Relaxed structures from a DFT study of gaseous ZnH(CF3); name: hydrido(trifluoromethyl)zinc

They can include metastable forms and fragments. An ion may have rearranged or come apart. Learned potentials proposed many of the starting structures.

The neutral form of ZnH(CF3) (1 C, 3 F, 1 H and 1 Zn atoms, singlet), relaxed in ωB97X-D3(BJ):
6
pbc="F F F"
Zn -1.244 -0.087 0.496
H -2.661 -0.185 1.061
F 1.529 -0.615 0.514
C 0.607 0.042 -0.242
F 0.718 -0.48 -1.494
F 1.052 1.325 -0.336

The cation of ZnH(CF3) (1 C, 3 F, 1 H and 1 Zn atoms, charge +1, doublet), relaxed in ωB97X-D3(BJ):
6
pbc="F F F"
Zn -1.365 -0.089 0.548
H -2.784 -0.189 1.101
F 1.542 -0.626 0.511
C 0.82 0.055 -0.324
F 0.715 -0.479 -1.501
F 1.072 1.328 -0.335

The anion of ZnH(CF3) (1 C, 3 F, 1 H and 1 Zn atoms, charge -1, doublet), relaxed in ωB97X-D3(BJ):
6
pbc="F F F"
Zn -1.156 -0.464 0.986
H -2.583 0.178 0.534
F 1.784 -0.54 0.318
C 0.583 -0.03 -0.132
F 0.527 -0.47 -1.447
F 0.846 1.327 -0.259
